Relaxed surfaces of CaPd3Au2 (P6/mmm)

Miller indices refer to the conventional cell with roughly a = 5.4 Å, c = 4.5 Å. A slab's termination, or an adsorbate's site, needn't be the most stable one. Unless it was free, the lattice is the bulk crystal's, which may come from another functional.

A (11-21) slab (8 Au, 4 Ca and 12 Pd atoms), relaxed in RPBE with the first 12 atoms held:
24
Lattice="7.1711 0 0 0.8258 7.1234 0 0 0 23.2862" pbc="T T F"
Pd 3.354 2.987 9.872
Ca 0.826 0.736 11.053
Pd 4.411 0.736 11.053
Au 5.882 3.11 11.053
Pd 1.239 4.297 11.053
Au 3.767 5.485 11.053
Pd 6.295 5.607 12.234
Au 5.882 0.981 13.414
Ca 3.767 3.355 13.414
Pd 7.352 3.355 13.414
Au 1.652 5.73 13.414
Pd 4.18 6.917 13.414
Pd 0.362 0.323 7.619
Au 2.901 0.502 8.671
Pd 5.48 1.592 8.737
Au 0.832 2.824 8.671
Pd 2.212 5.26 8.737
Ca 6.243 5.561 9.063
Pd 1.162 1.035 14.736
Ca 6.398 5.699 15.329
Pd 6.161 2.565 15.732
Pd 3.257 5.825 15.732
Au 3.731 1.274 15.775
Au 1.695 3.559 15.775

A (11-21) slab (8 Au, 4 Ca and 12 Pd atoms), relaxed in RPBE with the first 17 atoms held:
24
Lattice="7.1711 0 0 0.8258 7.1234 0 0 0 23.2862" pbc="T T F"
Au 3.731 1.274 6.261
Pd 6.161 2.565 6.304
Au 1.695 3.559 6.261
Pd 3.257 5.825 6.304
Ca 6.398 5.699 6.707
Pd 1.162 1.035 7.3
Au 5.882 0.981 8.622
Ca 3.767 3.355 8.622
Pd 7.352 3.355 8.622
Au 1.652 5.73 8.622
Pd 4.18 6.917 8.622
Pd 6.295 5.607 9.803
Ca 0.826 0.736 10.984
Pd 4.411 0.736 10.984
Au 5.882 3.11 10.984
Pd 1.239 4.297 10.984
Au 3.767 5.485 10.984
Pd 3.402 3.03 12.238
Ca 6.24 5.558 12.975
Pd 5.513 1.58 13.296
Pd 2.204 5.294 13.296
Au 2.914 0.522 13.372
Au 0.854 2.834 13.372
Pd 0.385 0.343 14.454

A (11-21) slab with H added as an adsorbate (8 Au, 4 Ca, 1 H and 12 Pd atoms), relaxed in RPBE with the first 13 atoms held:
25
Lattice="7.1711 0 0 0.8258 7.1234 0 0 0 23.2862" pbc="T T F"
Pd 0.362 0.323 6.369
Au 2.901 0.502 7.421
Au 0.832 2.824 7.421
Pd 5.48 1.592 7.487
Pd 2.212 5.26 7.487
Ca 6.243 5.561 7.813
Pd 3.354 2.987 8.622
Ca 0.826 0.736 9.803
Pd 4.411 0.736 9.803
Au 5.882 3.11 9.803
Pd 1.239 4.297 9.803
Au 3.767 5.485 9.803
Pd 6.295 5.607 10.984
Ca 3.619 3.223 12.07
Pd 7.393 3.282 12.138
Pd 4.112 6.966 12.138
Au 5.839 0.99 12.181
Au 1.656 5.686 12.181
Pd 1.052 0.937 13.559
Ca 6.482 5.774 14.104
Pd 5.845 2.822 14.378
Pd 3.476 5.482 14.379
Au 3.635 1.14 14.546
Au 1.552 3.48 14.545
H 4.657 4.148 14.562

A (11-21) slab with H added as an adsorbate (8 Au, 4 Ca, 1 H and 12 Pd atoms), relaxed in RPBE with the first 17 atoms held:
25
Lattice="7.1711 0 0 0.8258 7.1234 0 0 0 23.2862" pbc="T T F"
Au 3.731 1.274 6.261
Pd 6.161 2.565 6.304
Au 1.695 3.559 6.261
Pd 3.257 5.825 6.304
Ca 6.398 5.699 6.707
Pd 1.162 1.035 7.3
Au 5.882 0.981 8.622
Ca 3.767 3.355 8.622
Pd 7.352 3.355 8.622
Au 1.652 5.73 8.622
Pd 4.18 6.917 8.622
Pd 6.295 5.607 9.803
Ca 0.826 0.736 10.984
Pd 4.411 0.736 10.984
Au 5.882 3.11 10.984
Pd 1.239 4.297 10.984
Au 3.767 5.485 10.984
Pd 3.343 2.998 12.182
Ca 6.252 5.581 13.003
Au 2.892 0.491 13.345
Pd 5.422 1.643 13.325
Au 0.751 2.858 13.339
Pd 2.251 5.202 13.357
Pd 0.341 0.356 14.343
H 1.261 5.807 14.665

A (11-21) slab with H added as an adsorbate (8 Au, 4 Ca, 1 H and 12 Pd atoms), relaxed in RPBE with the first 17 atoms held:
25
Lattice="7.1711 0 0 0.8258 7.1234 0 0 0 23.2862" pbc="T T F"
Au 3.731 1.274 6.261
Pd 6.161 2.565 6.304
Au 1.695 3.559 6.261
Pd 3.257 5.825 6.304
Ca 6.398 5.699 6.707
Pd 1.162 1.035 7.3
Au 5.882 0.981 8.622
Ca 3.767 3.355 8.622
Pd 7.352 3.355 8.622
Au 1.652 5.73 8.622
Pd 4.18 6.917 8.622
Pd 6.295 5.607 9.803
Ca 0.826 0.736 10.984
Pd 4.411 0.736 10.984
Au 5.882 3.11 10.984
Pd 1.239 4.297 10.984
Au 3.767 5.485 10.984
Pd 3.391 3.021 12.231
Ca 6.209 5.53 13.018
Pd 5.491 1.615 13.308
Pd 2.236 5.269 13.308
Au 2.892 0.526 13.358
Au 0.856 2.812 13.358
Pd 0.331 0.295 14.422
H 7.245 6.454 15.072

A (11-21) slab (8 Au, 4 Ca and 12 Pd atoms), relaxed in RPBE with the first 13 atoms held:
24
Lattice="7.1711 0 0 0.8258 7.1234 0 0 0 23.2862" pbc="T T F"
Pd 0.362 0.323 6.369
Au 2.901 0.502 7.421
Au 0.832 2.824 7.421
Pd 5.48 1.592 7.487
Pd 2.212 5.26 7.487
Ca 6.243 5.561 7.813
Pd 3.354 2.987 8.622
Ca 0.826 0.736 9.803
Pd 4.411 0.736 9.803
Au 5.882 3.11 9.803
Pd 1.239 4.297 9.803
Au 3.767 5.485 9.803
Pd 6.295 5.607 10.984
Ca 3.561 3.172 11.966
Pd 7.377 3.306 12.144
Pd 4.134 6.948 12.144
Au 5.862 0.971 12.202
Au 1.64 5.711 12.202
Pd 1.183 1.054 13.471
Ca 6.299 5.61 14.03
Au 3.761 1.304 14.504
Pd 6.217 2.547 14.503
Au 1.729 3.586 14.503
Pd 3.246 5.883 14.504

A (11-21) slab with CO added as an adsorbate (8 Au, 1 C, 4 Ca, 1 O and 12 Pd atoms), relaxed in RPBE with the first 17 atoms held:
26
Lattice="7.1711 0 0 0.8258 7.1234 0 0 0 23.2862" pbc="T T F"
Au 3.731 1.274 6.261
Pd 6.161 2.565 6.304
Au 1.695 3.559 6.261
Pd 3.257 5.825 6.304
Ca 6.398 5.699 6.707
Pd 1.162 1.035 7.3
Au 5.882 0.981 8.622
Ca 3.767 3.355 8.622
Pd 7.352 3.355 8.622
Au 1.652 5.73 8.622
Pd 4.18 6.917 8.622
Pd 6.295 5.607 9.803
Ca 0.826 0.736 10.984
Pd 4.411 0.736 10.984
Au 5.882 3.11 10.984
Pd 1.239 4.297 10.984
Au 3.767 5.485 10.984
Pd 3.348 3.009 12.166
Ca 6.222 5.561 12.95
Pd 5.462 1.659 13.336
Au 0.794 2.804 13.321
Au 2.936 0.525 13.359
Pd 2.296 5.19 13.442
Pd 0.364 0.313 14.383
C 1.72 5.75 15.287
O 1.744 5.3 16.374

A (11-21) slab with CO added as an adsorbate (8 Au, 1 C, 4 Ca, 1 O and 12 Pd atoms), relaxed in RPBE with the first 13 atoms held:
26
Lattice="7.1711 0 0 0.8258 7.1234 0 0 0 23.2862" pbc="T T F"
Pd 0.362 0.323 6.369
Au 2.901 0.502 7.421
Au 0.832 2.824 7.421
Pd 5.48 1.592 7.487
Pd 2.212 5.26 7.487
Ca 6.243 5.561 7.813
Pd 3.354 2.987 8.622
Ca 0.826 0.736 9.803
Pd 4.411 0.736 9.803
Au 5.882 3.11 9.803
Pd 1.239 4.297 9.803
Au 3.767 5.485 9.803
Pd 6.295 5.607 10.984
Ca 3.512 3.127 11.903
Pd 4.137 6.935 12.14
Au 5.842 0.987 12.237
Pd 7.367 3.274 12.156
Au 1.632 5.686 12.2
Pd 1.166 1.033 13.462
Ca 6.303 5.604 14.028
Au 1.784 3.57 14.45
Au 3.737 1.261 14.507
Pd 3.227 5.889 14.496
Pd 6.238 2.527 14.635
C 5.676 3.044 16.365
O 5.42 3.303 17.466
